Relaxed crystal structures

BaSrNCl (R-3m), relaxed in r2SCAN+rVV10:
{"group": "R-3m", "cell": {"a": 3.963, "c": 43.854}, "sites": [["Ba", "6c", 0, 0, 0.1126], ["Sr", "6c", 0, 0, 0.3817], ["N", "6c", 0, 0, 0.255], ["Cl", "3a", 0, 0, 0], ["Cl", "3b", 0, 0, 0.5]]}

Sr2BN2Cl (R-3m), relaxed in r2SCAN+rVV10:
{"group": "R-3m", "cell": {"a": 4.071, "c": 25.56}, "sites": [["Sr", "6c", 0, 0, 0.2482], ["B", "3a", 0, 0, 0], ["N", "6c", 0, 0, 0.0525], ["Cl", "3b", 0, 0, 0.5]]}

Sr2BN2Cl (Pnma), relaxed in r2SCAN+rVV10:
{"group": "Pnma", "cell": {"a": 12.372, "b": 4.152, "c": 9.192}, "sites": [["Sr", "4c", 0.4131, 0.75, 0.1182], ["Sr", "4c", 0.3297, 0.75, 0.5583], ["B", "4c", 0.3341, 0.25, 0.8285], ["N", "4c", 0.3776, 0.25, 0.963], ["N", "4c", 0.2855, 0.25, 0.6988], ["Cl", "4c", 0.4377, 0.25, 0.3554]]}

Sr2H3Cl (P-3m1), relaxed in r2SCAN+rVV10:
{"group": "P-3m1", "cell": {"a": 4.105, "c": 6.844}, "sites": [["Sr", "2d", "1/3", "2/3", 0.2978], ["H", "2d", "1/3", "2/3", 0.6608], ["H", "1b", 0, 0, 0.5], ["Cl", "1a", 0, 0, 0]]}

BaSrH3Cl (P3m1), relaxed in r2SCAN+rVV10:
{"group": "P3m1", "cell": {"a": 4.25, "c": 7.075}, "sites": [["Sr", "1b", "1/3", "2/3", 0.277], ["Ba", "1c", "2/3", "1/3", 0.6869], ["H", "1b", "1/3", "2/3", 0.6216], ["H", "1c", "2/3", "1/3", 0.3081], ["H", "1a", 0, 0, 0.4764], ["Cl", "1a", 0, 0, -0.0072]]}
